Relaxed point defects in Ag9Te2Li3 (P21/m)

Each is one defect in a periodic cell, named by the atoms that it adds and removes. Nearby atoms may have rearranged, and its site needn't be the most stable one. Unless it was free, the lattice is the bulk crystal's, which may come from another functional.

One Li vacancy (Ag72Li23Te16), relaxed in r2SCAN:
111
Lattice="8.9499 0 0.1215 -4.475 -8.9473 -0.0607 0.3721 0 -27.702" pbc="T T T"
Ag 1.491 -7.829 -27.671
Ag -0.757 -5.592 -27.703
Ag 1.491 -3.34 -27.682
Ag 3.739 -5.592 -27.642
Ag 5.966 -3.37 -27.621
Ag 3.718 -1.118 -27.642
Ag 8.214 -1.118 -27.581
Ag 1.468 -5.583 -25.958
Ag -0.796 -7.829 -25.947
Ag 3.73 -7.829 -25.886
Ag 5.942 -5.603 -25.859
Ag -0.77 -3.355 -25.945
Ag 3.704 -3.355 -25.884
Ag 1.467 -1.108 -25.92
Ag 5.942 -1.127 -25.897
Ag -3.033 -7.829 -24.179
Ag 1.444 -7.829 -24.221
Ag -0.786 -5.597 -24.203
Ag 1.444 -3.378 -24.176
Ag 3.672 -5.597 -24.142
Ag 5.919 -3.332 -24.115
Ag 3.689 -1.113 -24.142
Ag 8.147 -1.113 -24.081
Ag -0.764 -7.829 -22.45
Ag -0.817 -3.355 -22.467
Ag 1.42 -1.155 -22.459
Ag 3.603 -7.829 -22.391
Ag 1.42 -5.626 -22.441
Ag 5.895 -5.556 -22.398
Ag 3.658 -3.355 -22.406
Ag 5.895 -1.085 -22.38
Ag -3.078 -7.829 -20.791
Ag -0.846 -5.576 -20.689
Ag 1.396 -3.381 -20.651
Ag 3.638 -5.576 -20.628
Ag 5.871 -3.329 -20.59
Ag 3.629 -1.134 -20.628
Ag 8.113 -1.135 -20.567
Ag 1.394 -7.829 -20.547
Te -0.92 -7.829 -18.891
Te 3.663 -7.829 -18.829
Te -0.867 -3.355 -18.801
Te 3.608 -3.355 -18.74
Li 1.35 -7.829 -17.262
Li -0.984 -5.673 -17.16
Li 3.682 -5.674 -17.096
Li 1.348 -3.371 -17.098
Li 3.491 -1.037 -17.099
Li 5.823 -3.339 -17.037
Li 8.157 -1.037 -17.036
Te 1.328 -5.632 -15.543
Te 1.327 -1.171 -15.464
Te 5.803 -1.079 -15.482
Te 5.802 -5.54 -15.403
Li -3.168 -7.829 -14.024
Li 1.306 -7.829 -13.867
Li -0.946 -5.579 -13.898
Li 1.305 -3.376 -13.859
Li 3.557 -5.579 -13.837
Li 5.78 -3.334 -13.798
Li 3.529 -1.131 -13.837
Li 8.032 -1.131 -13.776
Te -0.958 -7.829 -12.224
Te 3.524 -7.829 -12.163
Te -0.955 -3.355 -12.194
Te 3.52 -3.355 -12.133
Li -3.214 -7.829 -10.637
Li 1.261 -7.829 -10.571
Li -0.978 -5.599 -10.585
Li 3.5 -5.599 -10.524
Li 5.736 -3.361 -10.484
Li 1.261 -3.349 -10.545
Li 3.497 -1.111 -10.524
Li 7.975 -1.111 -10.463
Te 1.239 -5.595 -8.898
Te 1.239 -1.111 -8.895
Te 5.714 -5.6 -8.834
Te 5.714 -1.116 -8.837
Ag -3.261 -7.829 -7.05
Ag 1.214 -7.829 -7
Ag -1.025 -5.594 -7.029
Ag 3.452 -5.594 -6.968
Ag 1.214 -3.355 -7
Ag 3.45 -1.116 -6.968
Ag 5.689 -3.356 -6.94
Ag 7.927 -1.116 -6.908
Ag -1.046 -7.829 -5.235
Ag 3.424 -7.829 -5.175
Ag 1.189 -5.593 -5.225
Ag 5.664 -5.588 -5.156
Ag -1.048 -3.355 -5.239
Ag 3.427 -3.355 -5.179
Ag 1.189 -1.123 -5.217
Ag 5.664 -1.117 -5.164
Ag -3.309 -7.829 -3.543
Ag 1.166 -7.829 -3.477
Ag -1.066 -5.591 -3.511
Ag 3.398 -5.591 -3.45
Ag 1.166 -3.362 -3.48
Ag 3.409 -1.12 -3.45
Ag 5.641 -3.349 -3.419
Ag 7.873 -1.12 -3.39
Ag -1.091 -7.829 -1.748
Ag 3.375 -7.829 -1.687
Ag 1.142 -5.592 -1.727
Ag 5.618 -5.593 -1.689
Ag -1.095 -3.355 -1.744
Ag 3.38 -3.355 -1.684
Ag 1.143 -1.118 -1.75
Ag 5.617 -1.119 -1.666
Ag -3.356 -7.829 -0.054
